Relaxed surfaces of ZnV3O8 (Ima2)

Miller indices refer to the conventional cell with roughly a = 8.4 Å, b = 14.3 Å, c = 9.9 Å. A slab's termination, or an adsorbate's site, needn't be the most stable one. Unless it was free, the lattice is the bulk crystal's, which may come from another functional.

A (010) slab with OH added as an adsorbate (1 H, 65 O, 24 V and 8 Zn atoms, net moment 7 μB), relaxed in r2SCAN+U with the first 24 atoms held:
98
Lattice="8.3969 0 0 0 9.8773 0 0 0 31.225" pbc="T T F"
O 2.13 8.626 6.041
O 6.26 1.25 6.205
V 2.127 8.4 7.607
V 6.265 1.408 7.761
O 3.569 7.635 8.13
O 0.674 7.654 8.13
O 4.808 2.246 8.294
O 7.71 2.275 8.282
O 2.141 0.239 8.49
O 6.281 9.632 8.518
O 0.152 4.809 8.78
O 4.031 4.803 8.794
V 0.262 3.308 9.406
V 3.904 3.309 9.428
Zn 8.2 6.662 9.424
Zn 4.404 6.648 9.453
V 2.099 0.546 10.135
V 6.287 9.291 10.218
O 6.292 5.898 10.286
O 0.728 1.514 10.44
O 3.438 1.534 10.51
O 2.089 3.963 10.472
O 4.875 8.388 10.63
O 7.698 8.383 10.611
O 4.958 3.609 10.973
O 7.679 3.623 10.995
O 6.29 0.846 11.069
O 2.087 8.924 11.096
O 0.745 6.323 11.185
O 3.413 6.312 11.202
V 6.309 4.59 11.349
V 2.074 5.341 11.524
Zn 4.712 1.702 12.207
Zn 7.95 1.695 12.174
V 0.509 8.289 12.198
V 3.65 8.307 12.211
O 0.096 9.735 12.796
O 4.073 9.755 12.809
O 0.999 2.644 13.101
O 6.312 4.882 13.105
O 6.365 2.256 13.21
O 7.581 7.221 13.226
O 3.62 2.926 13.307
O 2.023 5.127 13.311
O 4.896 7.173 13.255
O 2.08 7.687 13.258
V 2.186 3.267 14.047
V 6.258 6.6 14.002
V 6.363 3.236 14.663
V 2.077 6.598 14.748
O 7.81 2.9 15.381
O 2.19 2.27 15.478
O 6.19 5.073 15.46
O 0.693 7.097 15.493
O 6.251 7.618 15.527
O 5.203 2.578 15.623
O 2.183 4.857 15.633
O 3.375 7.199 15.575
O 8.251 9.675 15.826
O 4.309 9.68 15.967
Zn 0.535 1.606 16.407
V 7.852 8.269 16.523
Zn 3.752 1.644 16.571
V 4.689 8.254 16.621
V 6.261 5.269 17.235
V 2.198 4.534 17.357
O 2.103 0.799 17.501
O 7.6 6.215 17.538
O 4.954 6.252 17.606
O 6.302 8.857 17.647
O 0.828 3.511 17.75
O 3.552 3.574 17.746
O 7.593 1.5 18.012
O 0.669 8.362 18.082
O 3.535 8.374 18.269
O 4.925 1.464 18.354
O 6.338 3.889 18.381
O 2.117 5.844 18.373
V 2.07 9.353 18.537
V 6.326 0.51 18.559
V 8.081 3.333 19.128
Zn 0.299 6.672 19.226
V 4.44 3.238 19.413
Zn 4.117 6.694 19.406
O 8.385 4.755 19.842
O 4.301 4.773 19.98
O 1.919 0.08 20.066
O 6.529 0.188 20.191
O 0.244 2.217 20.254
O 3.541 2.183 20.49
O 7.932 7.543 20.663
O 5.067 7.61 20.695
V 6.522 8.393 21.147
V 1.91 1.892 21.218
O 1.756 3.552 21.853
O 1.926 1.051 22.53
O 6.552 8.692 22.703
H 1.671 3.657 22.807

A (010) slab with OH added as an adsorbate (1 H, 65 O, 24 V and 8 Zn atoms, net moment 7 μB), relaxed in r2SCAN+U with the first 24 atoms held:
98
Lattice="8.3969 0 0 0 9.8773 0 0 0 31.225" pbc="T T F"
O 2.13 8.626 6.041
O 6.26 1.25 6.205
V 2.127 8.4 7.607
V 6.265 1.408 7.761
O 3.569 7.635 8.13
O 0.674 7.654 8.13
O 4.808 2.246 8.294
O 7.71 2.275 8.282
O 2.141 0.239 8.49
O 6.281 9.632 8.518
O 0.152 4.809 8.78
O 4.031 4.803 8.794
V 0.262 3.308 9.406
V 3.904 3.309 9.428
Zn 8.2 6.662 9.424
Zn 4.404 6.648 9.453
V 2.099 0.546 10.135
V 6.287 9.291 10.218
O 6.292 5.898 10.286
O 0.728 1.514 10.44
O 3.438 1.534 10.51
O 2.089 3.963 10.472
O 4.875 8.388 10.63
O 7.698 8.383 10.611
O 4.914 3.628 10.996
O 7.634 3.606 10.969
O 6.288 0.846 11.07
O 2.097 8.925 11.097
O 0.766 6.321 11.187
O 3.433 6.318 11.199
V 6.284 4.59 11.35
V 2.097 5.342 11.523
Zn 4.643 1.69 12.201
Zn 7.875 1.702 12.184
V 0.528 8.303 12.201
V 3.667 8.292 12.211
O 4.078 9.735 12.819
O 0.103 9.755 12.787
O 3.255 2.707 13.144
O 6.284 4.882 13.105
O 6.237 2.257 13.214
O 4.99 7.213 13.233
O 7.675 7.182 13.249
O 0.616 2.879 13.274
O 2.114 5.135 13.309
O 2.091 7.691 13.263
V 6.321 6.598 14.002
V 2.014 3.269 14.057
V 6.238 3.229 14.672
V 2.097 6.592 14.747
O 4.817 2.86 15.422
O 2.014 2.258 15.478
O 6.382 5.069 15.461
O 3.48 7.096 15.494
O 6.327 7.609 15.531
O 7.432 2.598 15.606
O 2.021 4.843 15.627
O 0.793 7.175 15.578
O 4.329 9.661 15.837
O 8.272 9.668 15.973
Zn 3.656 1.588 16.424
V 4.725 8.252 16.531
Zn 0.447 1.63 16.57
V 7.889 8.242 16.628
V 6.316 5.257 17.236
V 1.998 4.516 17.353
O 2.08 0.784 17.507
O 4.976 6.201 17.538
O 7.62 6.241 17.616
O 0.638 3.565 17.742
O 6.278 8.842 17.658
O 3.36 3.486 17.761
O 4.987 1.476 18.037
O 3.51 8.344 18.088
O 0.643 8.36 18.281
O 7.657 1.455 18.354
O 6.242 3.875 18.382
O 2.084 5.827 18.362
V 2.113 9.338 18.545
V 6.262 0.494 18.572
V 4.506 3.321 19.139
Zn 3.88 6.658 19.23
V 8.149 3.23 19.41
Zn 0.037 6.693 19.421
O 4.198 4.745 19.847
O 8.28 4.766 19.977
O 2.283 0.068 20.07
O 6.075 0.175 20.207
O 3.961 2.211 20.278
O 0.665 2.177 20.478
O 4.668 7.529 20.656
O 7.533 7.605 20.746
V 2.288 1.888 21.225
V 6.064 8.384 21.166
O 2.437 3.544 21.869
O 2.257 1.042 22.533
O 6.005 8.686 22.721
H 2.511 3.647 22.825

A (010) slab (64 O, 24 V and 8 Zn atoms, net moment 8 μB), relaxed in r2SCAN+U with the first 24 atoms held:
96
Lattice="8.3969 0 0 0 9.8773 0 0 0 31.225" pbc="T T F"
O 2.13 8.626 6.041
O 6.26 1.25 6.205
V 2.127 8.4 7.607
V 6.265 1.408 7.761
O 3.569 7.635 8.13
O 0.674 7.654 8.13
O 4.808 2.246 8.294
O 7.71 2.275 8.282
O 2.141 0.239 8.49
O 6.281 9.632 8.518
O 0.152 4.809 8.78
O 4.031 4.803 8.794
V 0.262 3.308 9.406
V 3.904 3.309 9.428
Zn 8.2 6.662 9.424
Zn 4.404 6.648 9.453
V 2.099 0.546 10.135
V 6.287 9.291 10.218
O 6.292 5.898 10.286
O 0.728 1.514 10.44
O 3.438 1.534 10.51
O 2.089 3.963 10.472
O 4.875 8.388 10.63
O 7.698 8.383 10.611
O 4.941 3.611 10.983
O 7.665 3.614 10.986
O 6.289 0.843 11.075
O 2.091 8.922 11.091
O 0.755 6.32 11.181
O 3.423 6.308 11.202
V 6.3 4.586 11.343
V 2.082 5.339 11.528
Zn 4.686 1.702 12.215
Zn 7.918 1.689 12.184
V 0.522 8.289 12.194
V 3.654 8.304 12.205
O 0.098 9.733 12.796
O 4.07 9.75 12.812
O 6.3 4.885 13.093
O 6.321 2.268 13.218
O 0.877 2.706 13.174
O 4.938 7.194 13.232
O 7.629 7.194 13.229
O 2.088 7.68 13.244
O 3.504 2.859 13.292
O 2.047 5.13 13.316
V 6.283 6.605 13.99
V 2.121 3.271 14.084
V 6.32 3.271 14.66
V 2.085 6.604 14.753
O 6.244 5.129 15.427
O 2.123 2.267 15.526
O 7.702 2.859 15.452
O 0.74 7.194 15.511
O 3.431 7.192 15.514
O 6.287 7.679 15.5
O 5.077 2.705 15.57
O 2.099 4.884 15.65
O 4.296 9.732 15.947
O 8.268 9.75 15.931
Zn 0.488 1.702 16.53
V 4.72 8.288 16.549
V 7.852 8.304 16.538
Zn 3.719 1.688 16.559
V 6.281 5.338 17.215
V 2.1 4.585 17.401
O 7.623 6.306 17.541
O 4.955 6.321 17.562
O 2.09 0.843 17.669
O 6.289 8.922 17.651
O 0.742 3.609 17.761
O 3.467 3.614 17.756
O 0.675 8.388 18.114
O 3.499 8.382 18.131
O 7.637 1.533 18.234
O 4.927 1.513 18.302
O 6.287 3.963 18.272
O 2.092 5.897 18.458
V 2.087 9.29 18.525
V 6.297 0.545 18.609
V 4.462 3.309 19.336
V 8.103 3.307 19.317
Zn 0.202 6.648 19.291
Zn 3.997 6.662 19.318
O 8.23 4.802 19.949
O 4.349 4.81 19.962
O 2.082 9.631 20.226
O 6.336 0.238 20.253
O 0.611 2.247 20.451
O 3.514 2.275 20.46
O 7.764 7.634 20.613
O 4.869 7.654 20.612
V 2.069 1.408 20.982
V 6.322 8.399 21.137
O 2.066 1.249 22.538
O 6.324 8.625 22.702

A (010) slab with O added as an adsorbate (65 O, 24 V and 8 Zn atoms, net moment 6 μB), relaxed in r2SCAN+U with the first 24 atoms held:
97
Lattice="8.3969 0 0 0 9.8773 0 0 0 31.225" pbc="T T F"
O 2.13 8.626 6.041
O 6.26 1.25 6.205
V 2.127 8.4 7.607
V 6.265 1.408 7.761
O 3.569 7.635 8.13
O 0.674 7.654 8.13
O 4.808 2.246 8.294
O 7.71 2.275 8.282
O 2.141 0.239 8.49
O 6.281 9.632 8.518
O 0.152 4.809 8.78
O 4.031 4.803 8.794
V 0.262 3.308 9.406
V 3.904 3.309 9.428
Zn 8.2 6.662 9.424
Zn 4.404 6.648 9.453
V 2.099 0.546 10.135
V 6.287 9.291 10.218
O 6.292 5.898 10.286
O 0.728 1.514 10.44
O 3.438 1.534 10.51
O 2.089 3.963 10.472
O 4.875 8.388 10.63
O 7.698 8.383 10.611
O 4.929 3.62 11.009
O 7.674 3.617 11.002
O 6.288 0.845 11.067
O 2.08 8.904 11.071
O 0.721 6.299 11.22
O 3.404 6.32 11.195
V 6.303 4.592 11.34
V 2.076 5.329 11.522
Zn 4.703 1.721 12.22
Zn 7.966 1.721 12.184
V 0.523 8.314 12.19
V 3.615 8.322 12.209
O 0.17 9.772 12.787
O 4 9.784 12.787
O 6.327 5.029 13.054
O 6.374 2.241 13.225
O 1.024 2.535 13.186
O 7.546 7.415 13.198
O 2.103 4.966 13.269
O 4.843 7.29 13.257
O 2.06 7.599 13.322
O 3.695 2.777 13.535
V 6.245 6.629 13.817
V 2.211 2.899 14.265
V 2.024 6.268 14.605
V 6.347 2.389 14.966
O 0.573 6.579 15.402
O 2.218 1.688 15.508
O 7.86 2.028 15.5
O 3.342 6.545 15.549
O 5.283 1.334 15.629
O 1.991 4.314 15.608
O 6.256 6.897 15.584
O 5.983 4.011 15.731
O 8.192 9.016 15.922
O 4.187 8.896 16.101
Zn 0.603 0.946 16.612
V 7.859 7.599 16.591
Zn 3.697 0.938 16.677
V 4.667 7.494 16.727
V 2.114 3.857 17.317
V 6.204 4.53 17.372
O 7.591 5.459 17.5
O 2.093 0.153 17.647
O 3.549 2.963 17.676
O 4.948 5.604 17.708
O 6.311 8.172 17.68
O 0.809 2.799 17.846
O 0.628 7.619 17.964
O 7.564 0.814 18.155
O 2.01 5.165 18.305
O 3.552 7.6 18.364
O 4.866 0.81 18.475
O 6.31 3.216 18.574
V 2.088 8.574 18.573
V 6.268 9.725 18.643
Zn 0.292 5.941 19.219
V 8.028 2.696 19.251
V 4.196 2.581 19.461
Zn 4.231 6.027 19.595
O 0.023 4.118 19.914
O 4.193 4.135 20.032
O 1.849 8.854 20.108
O 6.459 9.398 20.264
O 3.067 1.657 20.353
O 0.025 1.644 20.486
O 7.906 6.917 20.558
O 5.064 6.979 20.918
V 6.564 7.742 21.238
V 1.636 1.672 21.568
O 1.644 3.103 22.282
O 1.693 0.559 22.706
O 6.756 8.014 22.78

A (010) slab with O added as an adsorbate (65 O, 24 V and 8 Zn atoms, net moment 6 μB), relaxed in r2SCAN+U with the first 24 atoms held:
97
Lattice="8.3969 0 0 0 9.8773 0 0 0 31.225" pbc="T T F"
O 2.13 8.626 6.041
O 6.26 1.25 6.205
V 2.127 8.4 7.607
V 6.265 1.408 7.761
O 3.569 7.635 8.13
O 0.674 7.654 8.13
O 4.808 2.246 8.294
O 7.71 2.275 8.282
O 2.141 0.239 8.49
O 6.281 9.632 8.518
O 0.152 4.809 8.78
O 4.031 4.803 8.794
V 0.262 3.308 9.406
V 3.904 3.309 9.428
Zn 8.2 6.662 9.424
Zn 4.404 6.648 9.453
V 2.099 0.546 10.135
V 6.287 9.291 10.218
O 6.292 5.898 10.286
O 0.728 1.514 10.44
O 3.438 1.534 10.51
O 2.089 3.963 10.472
O 4.875 8.388 10.63
O 7.698 8.383 10.611
O 4.947 3.62 10.978
O 7.66 3.623 10.983
O 6.289 0.847 11.068
O 2.091 8.925 11.097
O 0.756 6.325 11.182
O 3.422 6.314 11.203
V 6.3 4.594 11.356
V 2.083 5.342 11.522
Zn 4.688 1.698 12.203
Zn 7.915 1.688 12.174
V 0.517 8.292 12.201
V 3.658 8.305 12.213
O 0.093 9.738 12.793
O 4.075 9.753 12.81
O 0.868 2.726 13.133
O 6.3 4.875 13.123
O 6.319 2.257 13.212
O 3.509 2.875 13.243
O 4.939 7.193 13.242
O 7.626 7.196 13.237
O 2.05 5.144 13.31
O 2.087 7.699 13.266
V 2.124 3.272 14.041
V 6.284 6.606 14.009
V 6.318 3.247 14.658
V 2.083 6.6 14.746
O 7.7 2.824 15.449
O 2.129 2.262 15.457
O 6.249 5.085 15.486
O 0.735 7.133 15.536
O 3.428 7.132 15.544
O 6.286 7.617 15.525
O 5.063 2.69 15.561
O 2.093 4.846 15.63
O 4.312 9.655 15.886
O 8.249 9.677 15.859
Zn 0.507 1.608 16.465
Zn 3.707 1.6 16.504
V 4.704 8.252 16.583
V 7.874 8.273 16.568
V 2.087 4.533 17.348
V 6.278 5.234 17.261
O 2.094 0.799 17.485
O 4.977 6.212 17.6
O 7.593 6.19 17.581
O 6.291 8.845 17.644
O 0.74 3.521 17.751
O 3.453 3.54 17.764
O 7.613 1.501 18.103
O 4.934 1.465 18.183
O 0.653 8.371 18.152
O 3.546 8.35 18.204
O 2.04 5.852 18.327
V 6.295 0.514 18.541
O 6.273 3.855 18.521
V 2.096 9.358 18.545
V 8.084 3.297 19.239
V 4.484 3.35 19.265
Zn 0.243 6.69 19.317
Zn 4.093 6.769 19.385
O 4.177 4.823 19.889
O 8.375 4.762 19.878
O 2.089 0.098 20.052
O 6.352 0.23 20.188
O 0.294 2.237 20.345
O 3.901 2.289 20.384
O 7.824 7.617 20.677
O 4.964 7.618 20.752
V 2.09 2.117 21.249
V 6.408 8.447 21.18
O 2.065 3.701 21.509
O 2.083 1.426 22.663
O 6.448 8.76 22.725

A (010) slab with O added as an adsorbate (65 O, 24 V and 8 Zn atoms, net moment 8 μB), relaxed in r2SCAN+U with the first 24 atoms held:
97
Lattice="8.3969 0 0 0 9.8773 0 0 0 31.225" pbc="T T F"
O 2.13 8.626 6.041
O 6.26 1.25 6.205
V 2.127 8.4 7.607
V 6.265 1.408 7.761
O 3.569 7.635 8.13
O 0.674 7.654 8.13
O 4.808 2.246 8.294
O 7.71 2.275 8.282
O 2.141 0.239 8.49
O 6.281 9.632 8.518
O 0.152 4.809 8.78
O 4.031 4.803 8.794
V 0.262 3.308 9.406
V 3.904 3.309 9.428
Zn 8.2 6.662 9.424
Zn 4.404 6.648 9.453
V 2.099 0.546 10.135
V 6.287 9.291 10.218
O 6.292 5.898 10.286
O 0.728 1.514 10.44
O 3.438 1.534 10.51
O 2.089 3.963 10.472
O 4.875 8.388 10.63
O 7.698 8.383 10.611
O 4.953 3.606 10.98
O 7.679 3.616 10.996
O 6.289 0.845 11.072
O 2.086 8.924 11.094
O 0.741 6.321 11.187
O 3.411 6.314 11.197
V 6.308 4.588 11.345
V 2.074 5.341 11.522
Zn 4.708 1.706 12.214
Zn 7.949 1.697 12.181
V 0.507 8.288 12.196
V 3.648 8.307 12.209
O 0.098 9.734 12.795
O 4.071 9.754 12.809
O 0.999 2.638 13.118
O 6.315 4.884 13.092
O 6.363 2.243 13.228
O 4.89 7.169 13.25
O 7.57 7.225 13.219
O 3.626 2.917 13.343
O 2.033 5.119 13.304
O 2.08 7.683 13.254
V 6.252 6.588 13.988
V 2.183 3.255 14.073
V 6.358 3.192 14.701
V 2.072 6.585 14.734
O 7.811 2.867 15.411
O 2.182 2.254 15.505
O 6.171 5.035 15.454
O 0.684 7.089 15.471
O 6.243 7.591 15.528
O 2.144 4.834 15.617
O 3.374 7.165 15.573
O 5.218 2.511 15.669
O 8.246 9.666 15.823
O 4.287 9.659 15.994
Zn 0.542 1.573 16.453
V 7.843 8.254 16.508
Zn 3.734 1.615 16.609
V 4.686 8.226 16.626
V 6.268 5.246 17.224
V 2.181 4.498 17.338
O 7.61 6.187 17.515
O 2.109 0.794 17.575
O 4.971 6.229 17.618
O 3.563 3.566 17.716
O 6.296 8.849 17.65
O 0.823 3.468 17.779
O 7.582 1.462 18.038
O 0.672 8.311 18.041
O 2.102 5.807 18.337
O 3.554 8.312 18.274
O 6.381 3.88 18.384
O 4.912 1.466 18.472
V 2.078 9.278 18.54
V 6.32 0.486 18.597
V 8.054 3.362 19.138
Zn 0.307 6.677 19.206
V 4.297 3.194 19.436
Zn 4.189 6.676 19.436
O 0.03 4.763 19.853
O 4.324 4.749 19.975
O 1.886 9.725 20.096
O 6.569 0.131 20.214
O 0.109 2.224 20.322
O 3.117 2.3 20.373
O 7.934 7.485 20.671
O 5.064 7.6 20.764
V 6.547 8.351 21.188
V 1.654 1.825 21.315
O 1.692 0.49 22.388
O 1.566 2.901 22.478
O 6.611 8.663 22.738

A (010) slab with O added as an adsorbate (65 O, 24 V and 8 Zn atoms, net moment 6 μB), relaxed in r2SCAN+U with the first 24 atoms held:
97
Lattice="8.3969 0 0 0 9.8773 0 0 0 31.225" pbc="T T F"
O 2.13 8.626 6.041
O 6.26 1.25 6.205
V 2.127 8.4 7.607
V 6.265 1.408 7.761
O 3.569 7.635 8.13
O 0.674 7.654 8.13
O 4.808 2.246 8.294
O 7.71 2.275 8.282
O 2.141 0.239 8.49
O 6.281 9.632 8.518
O 0.152 4.809 8.78
O 4.031 4.803 8.794
V 0.262 3.308 9.406
V 3.904 3.309 9.428
Zn 8.2 6.662 9.424
Zn 4.404 6.648 9.453
V 2.099 0.546 10.135
V 6.287 9.291 10.218
O 6.292 5.898 10.286
O 0.728 1.514 10.44
O 3.438 1.534 10.51
O 2.089 3.963 10.472
O 4.875 8.388 10.63
O 7.698 8.383 10.611
O 4.928 3.607 11.006
O 7.673 3.615 11.004
O 6.29 0.842 11.07
O 2.085 8.901 11.066
O 0.747 6.31 11.202
O 3.426 6.298 11.211
V 6.298 4.588 11.333
V 2.084 5.326 11.527
Zn 4.695 1.734 12.223
Zn 7.952 1.711 12.197
V 0.544 8.3 12.198
V 3.634 8.339 12.197
O 0.164 9.754 12.786
O 3.983 9.805 12.787
O 6.288 5.022 13.038
O 6.355 2.215 13.248
O 0.981 2.559 13.205
O 7.654 7.326 13.246
O 4.945 7.368 13.192
O 2.063 4.973 13.28
O 2.11 7.597 13.32
O 3.657 2.772 13.529
V 6.274 6.625 13.809
V 2.185 2.909 14.275
V 2.121 6.278 14.615
V 6.334 2.424 14.985
O 2.171 1.687 15.502
O 7.841 2.068 15.532
O 3.559 6.54 15.463
O 0.787 6.651 15.493
O 6.008 4.094 15.65
O 2.085 4.339 15.634
O 6.226 6.919 15.563
O 5.258 1.421 15.713
O 4.213 8.967 15.955
O 8.216 9.03 15.987
V 7.788 7.597 16.606
Zn 0.546 0.954 16.652
Zn 3.641 0.972 16.669
V 4.58 7.591 16.686
V 2.173 3.86 17.349
V 6.239 4.634 17.29
O 7.606 5.622 17.476
O 6.164 8.216 17.647
O 2.065 0.182 17.687
O 3.525 2.859 17.707
O 4.944 5.605 17.713
O 0.825 2.848 17.859
O 3.472 7.667 18.008
O 7.53 0.799 18.214
O 0.507 7.667 18.239
O 6.431 3.339 18.446
O 2.293 5.136 18.374
O 4.798 0.794 18.579
V 1.991 8.582 18.581
V 6.233 9.729 18.688
V 8.02 2.904 19.257
Zn 8.266 6.208 19.406
V 3.926 2.316 19.541
Zn 3.982 5.592 19.55
O 0.103 4.33 19.867
O 4.348 3.809 20.136
O 2.081 8.792 20.135
O 6.394 9.291 20.286
O 2.625 1.638 20.375
O 4.532 7.016 20.545
O 8.113 1.877 20.564
O 7.352 6.718 20.902
V 5.972 7.674 21.237
V 1.28 1.746 21.725
O 1.444 3.113 22.524
O 1.226 0.53 22.742
O 5.813 7.939 22.782

A (010) slab with O2H added as an adsorbate (1 H, 66 O, 24 V and 8 Zn atoms, net moment 7 μB), relaxed in r2SCAN+U with the first 24 atoms held:
99
Lattice="8.3969 0 0 0 9.8773 0 0 0 31.225" pbc="T T F"
O 2.13 8.626 6.041
O 6.26 1.25 6.205
V 2.127 8.4 7.607
V 6.265 1.408 7.761
O 3.569 7.635 8.13
O 0.674 7.654 8.13
O 4.808 2.246 8.294
O 7.71 2.275 8.282
O 2.141 0.239 8.49
O 6.281 9.632 8.518
O 0.152 4.809 8.78
O 4.031 4.803 8.794
V 0.262 3.308 9.406
V 3.904 3.309 9.428
Zn 8.2 6.662 9.424
Zn 4.404 6.648 9.453
V 2.099 0.546 10.135
V 6.287 9.291 10.218
O 6.292 5.898 10.286
O 0.728 1.514 10.44
O 3.438 1.534 10.51
O 2.089 3.963 10.472
O 4.875 8.388 10.63
O 7.698 8.383 10.611
O 4.934 3.617 10.986
O 7.655 3.611 10.979
O 6.289 0.845 11.073
O 2.092 8.923 11.093
O 0.754 6.318 11.187
O 3.422 6.312 11.2
V 6.295 4.587 11.345
V 2.085 5.339 11.528
Zn 4.677 1.693 12.209
Zn 7.907 1.693 12.181
V 0.522 8.294 12.198
V 3.655 8.299 12.208
O 0.1 9.742 12.793
O 4.074 9.743 12.816
O 6.299 4.884 13.098
O 6.299 2.266 13.214
O 0.792 2.772 13.204
O 3.427 2.812 13.233
O 4.941 7.192 13.237
O 7.633 7.197 13.235
O 2.072 5.139 13.318
O 2.086 7.685 13.252
V 6.288 6.607 13.997
V 2.092 3.276 14.073
V 6.296 3.271 14.654
V 2.084 6.603 14.757
O 6.274 5.128 15.432
O 2.094 2.267 15.506
O 4.988 2.767 15.509
O 7.623 2.797 15.502
O 0.744 7.193 15.525
O 3.432 7.177 15.524
O 6.288 7.672 15.509
O 2.075 4.878 15.653
O 4.299 9.719 15.934
O 8.264 9.735 15.942
Zn 0.477 1.688 16.532
Zn 3.705 1.677 16.521
V 4.713 8.282 16.557
V 7.856 8.292 16.557
V 6.285 5.33 17.217
V 2.086 4.571 17.401
O 7.626 6.297 17.55
O 2.088 0.836 17.614
O 4.955 6.309 17.564
O 6.285 8.901 17.658
O 0.736 3.585 17.772
O 3.455 3.605 17.751
O 4.943 1.506 18.229
O 0.672 8.397 18.155
O 3.498 8.397 18.153
O 7.64 1.503 18.27
O 6.281 3.951 18.273
O 2.089 5.885 18.462
V 2.085 9.328 18.54
V 6.283 0.527 18.605
V 4.486 3.291 19.308
V 8.103 3.282 19.336
Zn 0.188 6.644 19.296
Zn 3.965 6.641 19.291
O 4.325 4.778 19.974
O 8.232 4.786 19.958
O 6.249 0.196 20.25
O 2.087 9.787 20.2
O 3.667 2.176 20.439
O 0.552 2.205 20.483
O 7.691 7.598 20.615
O 4.803 7.58 20.659
V 2.11 1.548 21.061
V 6.253 8.367 21.137
O 2.115 3.737 21.865
O 2.126 1.133 22.573
O 3.089 3.936 22.733
O 6.272 8.591 22.708
H 3.066 4.899 22.911

A (010) slab with O2H added as an adsorbate (1 H, 66 O, 24 V and 8 Zn atoms, net moment 9 μB), relaxed in r2SCAN+U with the first 24 atoms held:
99
Lattice="8.3969 0 0 0 9.8773 0 0 0 31.225" pbc="T T F"
O 2.13 8.626 6.041
O 6.26 1.25 6.205
V 2.127 8.4 7.607
V 6.265 1.408 7.761
O 3.569 7.635 8.13
O 0.674 7.654 8.13
O 4.808 2.246 8.294
O 7.71 2.275 8.282
O 2.141 0.239 8.49
O 6.281 9.632 8.518
O 0.152 4.809 8.78
O 4.031 4.803 8.794
V 0.262 3.308 9.406
V 3.904 3.309 9.428
Zn 8.2 6.662 9.424
Zn 4.404 6.648 9.453
V 2.099 0.546 10.135
V 6.287 9.291 10.218
O 6.292 5.898 10.286
O 0.728 1.514 10.44
O 3.438 1.534 10.51
O 2.089 3.963 10.472
O 4.875 8.388 10.63
O 7.698 8.383 10.611
O 4.931 3.609 11.003
O 7.679 3.624 11.006
O 6.29 0.842 11.07
O 2.086 8.903 11.064
O 0.75 6.308 11.199
O 3.431 6.298 11.221
V 6.299 4.59 11.337
V 2.085 5.324 11.53
Zn 4.69 1.739 12.224
Zn 7.963 1.71 12.182
V 0.544 8.304 12.193
V 3.63 8.336 12.204
O 0.164 9.757 12.787
O 3.985 9.808 12.78
O 6.28 5.033 13.044
O 6.369 2.266 13.205
O 1.005 2.521 13.214
O 7.637 7.342 13.226
O 4.928 7.369 13.223
O 2.053 4.949 13.277
O 2.094 7.6 13.312
O 3.668 2.778 13.554
V 6.274 6.633 13.812
V 2.191 2.885 14.297
V 2.077 6.267 14.6
V 6.345 2.423 14.946
O 2.195 1.641 15.519
O 7.84 2.015 15.49
O 3.47 6.499 15.462
O 0.712 6.606 15.472
O 5.253 1.393 15.594
O 6.265 6.919 15.575
O 6.052 4.062 15.703
O 2.025 4.291 15.66
O 8.216 9.022 16.035
O 4.192 8.91 16.062
Zn 0.558 0.942 16.608
Zn 3.695 0.926 16.623
V 7.836 7.568 16.635
V 4.675 7.5 16.67
V 2.085 3.855 17.383
V 6.226 4.554 17.36
O 7.608 5.53 17.539
O 2.073 0.103 17.655
O 3.497 2.906 17.727
O 4.922 5.602 17.666
O 6.255 8.165 17.74
O 0.762 2.84 17.816
O 0.652 7.66 18.208
O 7.604 0.781 18.336
O 3.452 7.642 18.268
O 4.892 0.761 18.382
O 2.058 5.152 18.447
O 6.262 3.224 18.481
V 2.054 8.596 18.611
V 6.261 9.673 18.691
Zn 0.184 5.879 19.294
V 8.114 2.548 19.397
V 4.398 2.568 19.388
Zn 3.951 5.921 19.405
O 8.327 4.044 20.015
O 4.195 4.058 20.035
O 2.032 9.05 20.26
O 6.274 9.32 20.333
O 3.554 1.47 20.523
O 0.484 1.435 20.574
O 7.662 6.813 20.613
O 4.781 6.859 20.774
V 2.036 0.799 21.165
V 6.267 7.608 21.204
O 1.973 2.925 22.081
O 2.072 0.343 22.668
O 6.356 7.815 22.775
O 3.003 3.139 22.875
H 2.873 4.052 23.206
